Relaxed point defects in CoAl4 (Cmmm)

Each is one defect in a periodic cell, named by the atoms that it adds and removes. Nearby atoms may have rearranged, and its site needn't be the most stable one. Unless it was free, the lattice is the bulk crystal's, which may come from another functional.

One interstitial Al atom (Al61Co15), relaxed in r2SCAN with the lattice free:
76
Lattice="0 8.8565 0.0002 -10.1037 -13.2848 -0.0004 -0.0001 0.0004 12.5919" pbc="T T T"
Al -10.086 -10.206 0.037
Co -8.074 -8.889 0.036
Al -10.087 -7.574 0.036
Al -6.054 -7.574 0.037
Al -8.063 -5.773 0.036
Co -10.084 -4.457 0.037
Co -6.042 -4.461 0.037
Al -8.062 -3.146 0.037
Al -4.03 -3.145 0.037
Al -6.053 -1.345 0.036
Al -2.006 -1.336 0.036
Co -4.032 -0.029 0.037
Al -2.006 1.278 0.037
Al -4.03 3.079 0.036
Co -2.006 4.394 0.036
Al -10.079 -12.048 2.134
Al -8.068 -10.153 2.133
Al -8.067 -7.624 2.133
Al -10.077 -5.728 2.132
Al -6.049 -5.724 2.133
Al -6.049 -3.195 2.132
Al -4.039 -1.3 2.132
Al -4.038 1.237 2.135
Al -2.006 3.143 2.11
Al -2.006 5.65 2.107
Al -2.006 -1.408 4.033
Al -2.007 1.345 4.041
Al -10.076 -10.183 4.248
Co -8.048 -8.889 4.228
Al -6.041 -7.574 4.196
Al -8.073 -5.774 4.192
Co -6.068 -4.457 4.228
Al -8.076 -3.143 4.196
Al -6.043 -1.349 4.193
Al -4.041 3.104 4.249
Co -2.006 4.401 4.24
Al -10.074 -7.589 4.254
Al -4.041 -3.159 4.253
Co -3.976 -0.034 4.287
Co -0.037 -0.031 4.287
Al -9.889 -11.995 6.333
Al -7.995 -10.135 6.333
Al -7.994 -7.64 6.332
Al -9.879 -5.775 6.332
Al -6.121 -5.706 6.332
Al -6.122 -3.212 6.333
Al -4.238 -1.347 6.333
Al -2.006 -0.04 6.332
Al -4.228 1.29 6.332
Al -2.006 3.1 6.333
Al -2.006 5.704 6.333
Al -10.075 -10.181 8.415
Co -8.048 -8.885 8.436
Al -10.075 -7.588 8.412
Co -6.069 -4.46 8.436
Al -4.043 -3.161 8.411
Co -3.976 -0.031 8.379
Co -0.037 -0.034 8.379
Al -4.041 3.102 8.416
Co -2.006 4.401 8.425
Al -6.041 -7.571 8.469
Al -8.073 -5.777 8.472
Al -8.076 -3.146 8.469
Al -6.043 -1.346 8.473
Al -2.007 -1.408 8.632
Al -2.006 1.345 8.624
Al -10.079 -12.047 10.531
Al -8.068 -10.152 10.531
Al -8.067 -7.623 10.532
Al -10.077 -5.728 10.534
Al -6.049 -5.724 10.532
Al -6.049 -3.195 10.532
Al -4.039 -1.3 10.534
Al -4.037 1.237 10.531
Al -2.006 3.143 10.554
Al -2.006 5.65 10.558
